Relaxed structures from a DFT study of a Si dangling bond (backed by three Si) near the interface of Al2O3 on Si(001)

They can include metastable forms and reference structures, such as a clean host or a free molecule. Learned potentials proposed many of the starting structures, and made any amorphous part.

A reaction's end (Al54H6O93Si104), relaxed in r2SCAN:
257
Lattice="10.8885 0 0 0 10.8885 0 0.0498 0.3116 31.9149" pbc="T T T"
O 1.458 4.253 0.03
O 4.041 7.102 0.104
Si 8.374 2.586 0.547
Si 0.243 5.303 0.521
Si 5.111 5.928 0.529
Si 6.01 10.438 0.49
Si 7.743 8.771 0.634
Si 10.702 0.444 0.679
Si 2.57 3.198 0.688
Si 3.048 8.263 0.71
Si 6.872 1.345 1.839
Si 1.388 6.971 1.802
Si 6.812 6.982 1.834
Si 9.572 4.174 1.87
Si 9.499 9.704 1.88
Si 1.439 1.559 1.95
Si 4.11 4.349 1.979
Si 4.318 9.688 1.995
Si 5.522 2.849 3.148
Si 2.85 0.167 3.228
Si 8.213 5.601 3.157
Si 0.042 8.324 3.169
Si 8.214 0.146 3.345
Si 0.016 2.866 3.316
Si 2.715 5.671 3.306
Si 5.551 8.279 3.368
Si 6.865 4.228 4.539
Si 1.426 9.686 4.545
Si 4.164 1.549 4.595
Si 1.391 4.259 4.638
Si 9.566 6.968 4.558
Si 9.575 1.512 4.677
Si 4.114 6.97 4.668
Si 6.889 9.652 4.704
Si 5.501 5.573 5.943
Si 0.082 0.139 5.959
Si 5.499 0.171 5.986
Si 2.78 2.889 5.962
Si 8.203 2.903 5.974
Si 0.03 5.625 5.969
Si 8.255 8.295 6.011
Si 2.758 8.35 5.976
Si 1.424 1.513 7.327
Si 6.861 1.532 7.349
Si 4.143 4.24 7.321
Si 9.569 4.257 7.336
Si 6.855 6.932 7.332
Si 1.408 6.98 7.336
Si 4.122 9.697 7.34
Si 9.619 9.682 7.335
Si 2.767 0.156 8.706
Si 8.249 0.158 8.685
Si 0.046 2.876 8.681
Si 5.491 2.897 8.694
Si 2.789 5.607 8.676
Si 8.218 5.601 8.71
Si 0.068 8.342 8.708
Si 5.493 8.317 8.682
Si 4.136 1.524 10.033
Si 1.414 4.247 10.025
Si 9.576 6.999 10.043
Si 6.88 9.676 10.03
Si 9.587 1.517 10.083
Si 6.862 4.238 10.066
Si 4.144 6.953 10.066
Si 1.409 9.692 10.092
Si 5.539 0.185 11.357
Si 2.759 2.864 11.378
Si 8.195 2.866 11.438
Si 0.054 5.635 11.36
Si 5.548 5.622 11.438
Si 2.772 8.31 11.422
Si 8.222 8.332 11.437
Si 0.043 0.153 11.477
Si 4.173 4.189 12.69
Si 9.551 4.315 12.699
Si 4.2 9.7 12.673
Si 1.42 1.539 12.805
Si 6.852 1.482 12.832
Si 1.381 6.955 12.782
Si 6.912 6.976 12.854
Si 9.53 9.693 12.854
Si 10.865 2.979 14.044
Si 2.831 5.545 13.993
Si 5.469 2.86 14.148
Si 5.539 8.431 14.108
Si 2.873 11.009 14.058
Si 8.279 5.58 14.23
Si 10.873 8.289 14.184
Si 8.166 0.152 14.29
Si 4.147 6.987 15.258
Si 1.465 4.226 15.356
Si 1.449 9.695 15.364
Si 9.53 1.698 15.505
Si 6.835 4.185 15.524
Si 4.136 1.482 15.554
Si 9.588 6.942 15.708
Si 6.776 9.657 15.746
Si 0.539 0.688 16.358
Si 2.219 2.337 16.559
Si 5.644 5.853 16.631
Si 2.673 8.156 16.621
Si 0.525 5.818 16.761
H 8.978 10.436 16.901
Si 7.961 2.732 17.048
Si 5.605 0.428 17.101
Si 7.929 8.024 17.091
O 1.568 7.04 17.164
O 6.803 6.828 17.32
O 6.965 1.394 17.52
H 9.171 10.726 17.556
H 4.822 5.283 17.718
H 0.273 0.422 17.801
O 3.597 8.735 17.801
O 2.202 2.373 18.227
O 0.438 5.045 18.203
O 8.294 3.351 18.479
O 8.44 8.591 18.512
O 5.201 0.364 18.741
Al 1.065 3.627 19.243
Al 1.609 0.852 19.263
O 1.482 10.027 19.277
Al 7.014 0.875 19.427
Al 3.736 8.267 19.457
O 8.776 0.582 19.612
O 2.505 4.674 19.593
O 5.435 7.625 19.594
O 0.34 2.051 19.672
O 5.426 4.701 19.813
Al 1.167 6.046 19.758
O 7.926 5.614 19.867
Al 6.264 6.163 20.013
O 2.253 7.474 20.001
Al 8.622 9.592 19.979
Al 7.632 3.777 20.15
O 10.698 7.202 20.107
O 6.583 2.292 20.321
Al 0.858 8.779 20.358
O 6.896 10.157 20.355
Al 4.432 11.084 20.427
O 2.889 1.045 20.497
Al 9.833 1.592 20.625
Al 3.913 4.427 20.568
O 0.28 4.673 20.573
Al 9.124 6.633 20.709
O 4.275 9.389 20.72
O 10.167 9.616 20.816
Al 6.014 8.689 21.003
O 8.083 8.1 21.131
O 9.07 3.123 21.162
O 4.137 3.033 21.621
O 6.101 6.631 21.773
O 5.22 0.729 21.933
O 10.623 0.926 22.039
O 3.414 5.494 21.998
Al 2.814 1.902 22.051
Al 5.85 2.498 22.07
O 6.931 4.057 22.054
Al 10.444 4.431 22.145
O 1.385 9.209 22.114
O 9.089 5.685 22.237
O 1.528 3.113 22.372
Al 10.65 10.032 22.521
Al 4.655 6.463 22.75
O 6.213 9.134 22.764
O 7.367 1.665 22.909
Al 8.219 8.442 22.919
Al 6.669 10.926 22.915
Al 8.33 3.113 22.973
Al 2.182 4.641 22.971
O 0.728 5.601 23.055
Al 7.231 5.572 23.1
O 10.007 8.304 23.197
O 2.184 0.892 23.333
O 3.986 7.956 23.272
O 8.356 10.217 23.259
O 10.074 3.165 23.446
Al 2.435 8.767 23.412
Al 0.433 1.804 23.51
O 5.296 2.73 23.967
O 5.495 5.567 23.98
Al 10.915 6.986 23.952
O 7.66 7.14 23.971
O 10.757 10.823 24.245
O 7.956 4.342 24.312
Al 4.987 9.176 24.286
O 3 4.127 24.424
O 5.742 10.828 24.513
O 1.475 7.837 24.578
Al 4.759 4.205 24.708
O 3.21 9.759 24.725
Al 9.142 10.489 24.843
Al 2.157 0.446 25.089
Al 5.084 1.425 25.094
O 1.048 2.058 25.295
O 10.256 6.155 25.36
Al 8.874 5.06 25.595
O 3.455 1.578 25.706
Al 7.403 7.677 25.659
O 5.714 8.286 25.655
O 8.555 9.05 25.703
Al 2.32 3.165 25.853
O 8.571 0.616 26.191
Al 2.008 8.441 26.2
O 1.442 10.223 26.435
O 4.498 4.347 26.486
O 1.854 4.917 26.542
O 7.725 6.093 26.452
O 5.885 2.025 26.565
O 9.877 4.223 26.814
O 3.475 7.439 26.764
Al 0.287 5.745 26.914
Al 3.393 5.705 27.062
Al 7.364 1.376 27.179
O 0.806 7.522 27.183
Al 5.188 8.111 27.423
Al 8.234 9.754 27.368
O 2.736 2.898 27.737
Al 4.732 2.868 27.678
O 7.26 8.288 27.684
Al 0.414 10.864 27.741
Al 9.68 2.98 27.997
O 9.944 9.724 27.962
O 7.969 2.651 28.182
Al 7.621 6.588 28.177
O 7.057 10.89 28.214
O 10.623 1.521 28.337
O 5.662 6.545 28.269
O 4.687 9.428 28.385
O 9.444 6.887 28.531
Al 10.651 8.133 28.486
O 0.524 5.228 28.681
O 4.435 1.356 28.772
O 3.322 5.281 28.847
Al 2.706 1.543 28.947
Al 1.913 4.195 28.881
O 1.804 10.941 28.93
O 5.606 3.779 28.957
Al 5.459 10.757 29.119
O 7.967 5.226 29.3
Al 5.006 5.402 29.418
Al 7.288 3.639 29.533
Al 9.82 5.41 29.619
O 9.914 3.517 29.686
O 1.652 2.692 29.899
O 0.575 8.579 29.889
Al 10.856 2.075 30.181
Al 1.41 9.943 30.374
O 5.713 10.927 30.837
O 0.399 0.429 31.03
O 5.532 5.558 31.035
O 7.54 3.162 31.155
O 10.299 6.022 31.165
H 8.213 8.708 31.163
H 3.439 2.889 31.524
O 2.635 9.627 31.496
O 9.793 1.99 31.883

A reaction's end (Al54H6O93Si104), relaxed in r2SCAN:
257
Lattice="10.8885 0 0 0 10.8885 0 0.0498 0.3116 31.9149" pbc="T T T"
O 1.439 4.259 0.029
O 4.022 7.108 0.101
Si 8.357 2.595 0.542
Si 0.226 5.311 0.519
Si 5.094 5.936 0.526
Si 5.993 10.445 0.485
Si 7.724 8.777 0.629
Si 10.684 0.455 0.673
Si 2.551 3.203 0.686
Si 3.03 8.27 0.707
Si 6.854 1.352 1.834
Si 1.371 6.977 1.8
Si 6.793 6.988 1.831
Si 1.42 1.564 1.948
Si 9.554 4.18 1.867
Si 9.482 9.71 1.873
Si 4.093 4.355 1.974
Si 4.301 9.694 1.992
Si 5.503 2.853 3.144
Si 2.83 0.17 3.225
Si 8.194 5.605 3.154
Si 0.022 8.329 3.165
Si 8.195 0.15 3.339
Si 10.884 2.87 3.313
Si 2.696 5.674 3.303
Si 5.531 8.283 3.364
Si 6.845 4.231 4.536
Si 1.407 9.688 4.542
Si 4.144 1.552 4.591
Si 1.372 4.262 4.635
Si 9.547 6.972 4.555
Si 9.555 1.514 4.674
Si 4.095 6.973 4.664
Si 6.87 9.656 4.699
Si 5.481 5.574 5.94
Si 0.061 0.14 5.956
Si 5.479 0.172 5.981
Si 2.759 2.89 5.959
Si 8.183 2.904 5.971
Si 0.01 5.627 5.965
Si 8.234 8.297 6.007
Si 2.738 8.351 5.972
Si 1.403 1.513 7.325
Si 6.841 1.533 7.345
Si 4.123 4.24 7.317
Si 9.549 4.258 7.333
Si 6.835 6.933 7.329
Si 1.389 6.979 7.331
Si 4.102 9.697 7.336
Si 9.599 9.68 7.333
Si 2.745 0.153 8.702
Si 8.227 0.158 8.681
Si 0.024 2.874 8.679
Si 5.469 2.896 8.689
Si 2.768 5.604 8.673
Si 8.197 5.6 8.707
Si 0.047 8.336 8.702
Si 5.473 8.317 8.679
Si 4.113 1.522 10.028
Si 1.393 4.243 10.023
Si 9.559 6.991 10.042
Si 6.86 9.676 10.028
Si 9.563 1.517 10.081
Si 6.839 4.237 10.062
Si 4.125 6.951 10.062
Si 1.385 9.686 10.085
Si 5.516 0.186 11.353
Si 2.735 2.858 11.376
Si 8.168 2.865 11.437
Si 0.032 5.623 11.365
Si 5.527 5.62 11.436
Si 2.747 8.303 11.416
Si 8.206 8.33 11.428
Si 0.019 0.147 11.469
Si 4.15 4.184 12.686
Si 9.53 4.3 12.708
Si 4.174 9.697 12.659
Si 1.396 1.526 12.8
Si 6.824 1.484 12.833
Si 1.361 6.946 12.781
Si 6.903 6.972 12.844
Si 9.511 9.688 12.85
Si 2.803 5.527 13.994
Si 10.83 2.941 14.051
Si 5.525 8.431 14.079
Si 2.85 11 14.052
Si 5.44 2.863 14.156
Si 8.266 5.582 14.234
Si 10.858 8.286 14.179
Si 8.141 0.148 14.282
Si 4.151 6.976 15.225
Si 1.425 4.198 15.351
Si 1.437 9.683 15.363
Si 9.491 1.661 15.529
Si 6.815 4.191 15.526
Si 4.094 1.481 15.556
Si 9.574 6.955 15.711
Si 6.738 9.682 15.714
Si 0.477 0.631 16.403
Si 2.161 2.31 16.564
Si 5.641 5.877 16.629
Si 2.689 8.134 16.591
Si 0.518 5.807 16.753
Si 7.938 2.735 17.045
Si 7.894 8.087 17.047
Si 5.577 0.436 17.097
O 1.632 6.97 17.123
O 6.793 6.872 17.305
O 6.949 1.39 17.512
H 4.815 5.329 17.723
H 10.511 8.646 17.743
H 0.186 0.366 17.842
O 3.593 8.731 17.778
H 0.233 9.06 17.84
O 2.192 2.382 18.229
O 0.42 5.056 18.207
O 8.371 8.754 18.434
O 8.261 3.368 18.472
O 5.185 0.374 18.739
Al 1.059 3.647 19.245
Al 1.619 0.885 19.288
O 1.552 10.059 19.315
Al 7.003 0.905 19.417
Al 3.721 8.304 19.446
O 8.764 0.622 19.597
O 2.501 4.693 19.587
O 5.426 7.657 19.59
O 0.334 2.072 19.673
O 5.424 4.728 19.812
Al 1.159 6.065 19.755
O 7.919 5.644 19.859
Al 6.257 6.195 20.009
O 2.241 7.497 19.987
Al 8.616 9.652 19.954
Al 7.607 3.804 20.144
O 10.689 7.221 20.11
O 6.559 2.316 20.317
Al 4.426 0.224 20.431
Al 0.861 8.802 20.36
O 6.888 10.206 20.379
O 2.898 1.098 20.508
Al 9.819 1.621 20.617
Al 3.909 4.457 20.566
O 0.281 4.691 20.578
Al 9.116 6.655 20.712
O 4.267 9.417 20.717
O 10.169 9.65 20.786
Al 6.007 8.722 20.993
O 8.077 8.133 21.101
O 9.056 3.152 21.152
O 4.135 3.076 21.636
O 6.096 6.655 21.769
O 5.198 0.76 21.944
O 10.608 0.95 22.032
O 6.922 4.082 22.049
O 3.401 5.529 21.991
Al 2.824 1.934 22.068
Al 5.842 2.524 22.072
Al 10.435 4.457 22.145
O 1.371 9.23 22.113
O 9.079 5.708 22.236
O 1.525 3.135 22.378
Al 10.634 10.056 22.509
Al 4.647 6.492 22.745
O 6.21 9.154 22.757
O 7.36 1.689 22.9
Al 8.202 8.467 22.901
Al 6.662 10.95 22.901
Al 8.322 3.138 22.964
Al 2.175 4.668 22.967
O 0.718 5.626 23.054
Al 7.219 5.595 23.097
O 9.992 8.324 23.176
O 8.351 10.241 23.246
O 2.176 0.91 23.331
O 3.977 7.985 23.267
O 10.066 3.187 23.437
Al 2.424 8.793 23.411
Al 0.426 1.827 23.501
Al 10.901 7.012 23.946
O 5.293 2.754 23.97
O 5.485 5.592 23.975
O 7.651 7.165 23.962
O 10.747 10.843 24.237
O 7.947 4.364 24.306
Al 4.98 9.2 24.283
O 2.993 4.153 24.42
O 5.739 10.85 24.506
O 1.461 7.864 24.574
Al 4.752 4.23 24.706
O 3.202 9.781 24.726
Al 9.132 10.511 24.834
Al 2.147 0.469 25.087
Al 5.077 1.445 25.09
O 1.039 2.08 25.289
O 10.245 6.179 25.355
Al 8.865 5.081 25.59
O 5.706 8.306 25.649
O 3.447 1.6 25.7
Al 7.395 7.698 25.651
O 8.546 9.072 25.694
Al 2.311 3.187 25.847
O 8.56 0.636 26.185
Al 1.998 8.463 26.196
O 7.713 6.113 26.444
O 1.431 10.245 26.431
O 4.489 4.368 26.483
O 1.843 4.937 26.539
O 5.876 2.043 26.563
O 9.867 4.244 26.808
O 3.466 7.459 26.758
Al 0.276 5.766 26.91
Al 3.382 5.725 27.058
Al 7.355 1.395 27.175
O 0.797 7.543 27.18
Al 5.179 8.13 27.416
Al 8.225 9.774 27.36
O 2.726 2.917 27.732
Al 4.721 2.886 27.674
O 7.251 8.308 27.676
Al 0.403 10.883 27.737
Al 9.67 3 27.992
O 9.933 9.743 27.956
O 7.959 2.671 28.177
Al 7.611 6.607 28.17
O 7.047 10.909 28.21
O 10.612 1.54 28.332
O 5.652 6.565 28.265
O 4.676 9.447 28.376
O 9.434 6.904 28.524
Al 10.639 8.151 28.48
O 0.513 5.246 28.677
O 4.424 1.374 28.768
O 3.311 5.301 28.842
Al 2.695 1.561 28.942
Al 1.902 4.213 28.875
O 1.793 10.958 28.927
O 5.595 3.797 28.952
Al 5.448 10.775 29.113
O 7.955 5.245 29.295
Al 4.995 5.42 29.413
Al 7.277 3.657 29.528
Al 9.809 5.428 29.614
O 9.902 3.535 29.682
O 1.64 2.709 29.893
O 0.561 8.596 29.886
Al 10.844 2.093 30.177
Al 1.398 9.959 30.369
O 5.697 10.938 30.832
O 0.386 0.445 31.024
O 5.519 5.57 31.031
O 7.525 3.176 31.15
O 10.285 6.036 31.163
H 8.192 8.711 31.159
H 3.42 2.891 31.524
O 2.619 9.637 31.495
O 9.775 2.001 31.877

A reaction's end (Al54H6O93Si104), relaxed in r2SCAN:
257
Lattice="10.8885 0 0 0 10.8885 0 0.0498 0.3116 31.9149" pbc="T T T"
O 1.439 4.259 0.028
O 4.022 7.107 0.1
Si 8.357 2.595 0.542
Si 0.226 5.311 0.519
Si 5.094 5.936 0.525
Si 5.993 10.445 0.485
Si 7.724 8.777 0.629
Si 10.684 0.454 0.673
Si 2.551 3.203 0.686
Si 3.03 8.27 0.707
Si 6.854 1.352 1.833
Si 1.371 6.977 1.799
Si 6.793 6.988 1.831
Si 1.42 1.564 1.948
Si 9.554 4.18 1.867
Si 9.481 9.71 1.873
Si 4.093 4.355 1.974
Si 4.301 9.694 1.991
Si 5.503 2.854 3.143
Si 2.831 0.171 3.224
Si 8.194 5.605 3.154
Si 0.022 8.329 3.165
Si 8.195 0.15 3.339
Si 10.884 2.87 3.313
Si 2.696 5.675 3.303
Si 5.531 8.284 3.364
Si 6.846 4.231 4.535
Si 1.407 9.689 4.542
Si 4.145 1.553 4.591
Si 1.372 4.262 4.635
Si 9.547 6.972 4.555
Si 9.555 1.514 4.673
Si 4.096 6.973 4.664
Si 6.87 9.656 4.699
Si 5.481 5.575 5.94
Si 0.062 0.14 5.956
Si 5.479 0.173 5.981
Si 2.76 2.89 5.959
Si 8.183 2.905 5.971
Si 0.01 5.627 5.965
Si 8.235 8.297 6.007
Si 2.739 8.352 5.972
Si 1.404 1.514 7.324
Si 6.841 1.533 7.345
Si 4.124 4.241 7.317
Si 9.549 4.258 7.333
Si 6.836 6.934 7.329
Si 1.39 6.979 7.331
Si 4.103 9.697 7.336
Si 9.599 9.681 7.333
Si 2.746 0.154 8.702
Si 8.228 0.159 8.681
Si 0.025 2.875 8.679
Si 5.469 2.897 8.689
Si 2.769 5.606 8.673
Si 8.198 5.601 8.707
Si 0.048 8.337 8.702
Si 5.473 8.318 8.678
Si 4.114 1.523 10.028
Si 1.395 4.244 10.023
Si 9.56 6.992 10.042
Si 6.861 9.677 10.028
Si 9.564 1.518 10.081
Si 6.84 4.237 10.062
Si 4.126 6.952 10.062
Si 1.386 9.687 10.085
Si 5.517 0.187 11.353
Si 2.736 2.859 11.376
Si 8.169 2.866 11.437
Si 0.034 5.624 11.365
Si 5.528 5.621 11.436
Si 2.748 8.304 11.416
Si 8.207 8.331 11.428
Si 0.021 0.148 11.469
Si 4.151 4.184 12.686
Si 9.531 4.301 12.708
Si 4.176 9.698 12.659
Si 1.397 1.527 12.8
Si 6.825 1.485 12.833
Si 1.363 6.947 12.781
Si 6.905 6.973 12.844
Si 9.512 9.689 12.85
Si 2.805 5.527 13.994
Si 10.831 2.942 14.051
Si 5.526 8.431 14.079
Si 2.852 11.001 14.052
Si 5.441 2.864 14.156
Si 8.268 5.582 14.234
Si 10.859 8.287 14.179
Si 8.142 0.149 14.282
Si 4.152 6.976 15.225
Si 1.427 4.198 15.35
Si 1.438 9.684 15.362
Si 9.492 1.662 15.53
Si 6.817 4.192 15.526
Si 4.095 1.482 15.556
Si 9.575 6.955 15.711
Si 6.74 9.683 15.714
Si 0.478 0.631 16.403
Si 2.162 2.31 16.564
Si 5.644 5.877 16.628
Si 2.691 8.134 16.591
Si 0.52 5.808 16.753
Si 7.939 2.735 17.045
Si 7.895 8.087 17.047
Si 5.578 0.436 17.097
O 1.634 6.97 17.123
O 6.794 6.873 17.305
O 6.95 1.391 17.512
H 4.817 5.328 17.722
H 0.189 0.363 17.842
H 10.509 8.646 17.751
O 3.594 8.731 17.778
H 0.236 9.053 17.839
O 2.193 2.382 18.229
O 0.421 5.056 18.206
O 8.372 8.753 18.435
O 8.262 3.367 18.473
O 5.185 0.374 18.739
Al 1.059 3.646 19.245
Al 1.62 0.885 19.287
O 1.554 10.058 19.316
Al 7.003 0.904 19.417
Al 3.722 8.303 19.446
O 8.764 0.622 19.597
O 2.5 4.692 19.588
O 5.426 7.656 19.59
O 0.334 2.071 19.672
O 5.423 4.728 19.812
Al 1.158 6.065 19.755
O 7.919 5.643 19.859
Al 6.257 6.194 20.009
O 2.241 7.496 19.987
Al 8.616 9.652 19.955
Al 7.609 3.803 20.144
O 10.689 7.22 20.11
O 6.559 2.316 20.317
Al 4.426 0.224 20.43
Al 0.862 8.801 20.359
O 6.888 10.205 20.378
O 2.898 1.098 20.508
Al 9.819 1.62 20.617
Al 3.908 4.456 20.566
O 0.28 4.691 20.577
Al 9.116 6.655 20.712
O 4.267 9.416 20.717
O 10.169 9.649 20.785
Al 6.007 8.722 20.993
O 8.077 8.133 21.101
O 9.056 3.151 21.153
O 4.135 3.076 21.637
O 6.096 6.654 21.77
O 5.199 0.759 21.944
O 10.608 0.95 22.032
O 6.922 4.081 22.049
O 3.4 5.529 21.991
Al 2.823 1.934 22.068
Al 5.842 2.524 22.072
Al 10.436 4.455 22.145
O 1.371 9.229 22.113
O 9.08 5.707 22.236
O 1.524 3.134 22.377
Al 10.634 10.055 22.509
Al 4.647 6.491 22.745
O 6.21 9.153 22.757
O 7.36 1.689 22.9
Al 8.201 8.466 22.901
Al 6.662 10.949 22.9
Al 8.322 3.137 22.964
Al 2.174 4.668 22.967
O 0.718 5.626 23.054
Al 7.219 5.594 23.097
O 9.992 8.324 23.176
O 8.351 10.241 23.246
O 2.176 0.91 23.331
O 3.977 7.984 23.266
O 10.066 3.187 23.438
Al 2.424 8.792 23.411
Al 0.426 1.826 23.502
Al 10.901 7.011 23.945
O 5.293 2.753 23.97
O 5.485 5.591 23.975
O 7.651 7.164 23.961
O 10.747 10.842 24.237
O 7.947 4.364 24.306
Al 4.98 9.199 24.282
O 2.993 4.151 24.419
O 5.738 10.849 24.506
O 1.461 7.863 24.574
Al 4.752 4.229 24.706
O 3.202 9.781 24.726
Al 9.132 10.511 24.834
Al 2.147 0.468 25.087
Al 5.077 1.444 25.09
O 1.039 2.079 25.29
O 10.245 6.178 25.354
Al 8.865 5.08 25.589
O 5.705 8.305 25.648
O 3.447 1.599 25.7
Al 7.395 7.697 25.65
O 8.546 9.071 25.694
Al 2.311 3.186 25.847
O 8.56 0.636 26.184
Al 1.998 8.462 26.196
O 7.713 6.113 26.444
O 1.431 10.244 26.431
O 4.488 4.367 26.483
O 1.843 4.937 26.538
O 5.875 2.042 26.563
O 9.867 4.243 26.808
O 3.465 7.458 26.758
Al 0.276 5.765 26.909
Al 3.381 5.724 27.058
Al 7.355 1.394 27.174
O 0.797 7.542 27.179
Al 5.178 8.129 27.416
Al 8.224 9.774 27.36
O 2.726 2.916 27.732
Al 4.721 2.886 27.673
O 7.251 8.307 27.676
Al 0.403 10.882 27.737
Al 9.67 2.999 27.992
O 9.933 9.742 27.956
O 7.959 2.67 28.176
Al 7.611 6.607 28.17
O 7.047 10.908 28.21
O 10.612 1.539 28.331
O 5.652 6.564 28.264
O 4.676 9.446 28.375
O 9.434 6.903 28.524
Al 10.639 8.15 28.48
O 0.513 5.245 28.677
O 4.424 1.374 28.767
O 3.31 5.3 28.842
Al 2.695 1.56 28.942
Al 1.902 4.212 28.876
O 1.792 10.957 28.926
O 5.595 3.796 28.951
Al 5.448 10.775 29.112
O 7.955 5.244 29.294
Al 4.995 5.419 29.412
Al 7.277 3.657 29.527
Al 9.809 5.428 29.614
O 9.902 3.534 29.681
O 1.64 2.708 29.893
O 0.56 8.596 29.885
Al 10.844 2.092 30.176
Al 1.397 9.958 30.369
O 5.698 10.938 30.832
O 0.386 0.444 31.024
O 5.519 5.569 31.03
O 7.525 3.175 31.149
O 10.285 6.035 31.163
H 8.192 8.71 31.159
H 3.42 2.892 31.523
O 2.619 9.636 31.494
O 9.775 2.001 31.877
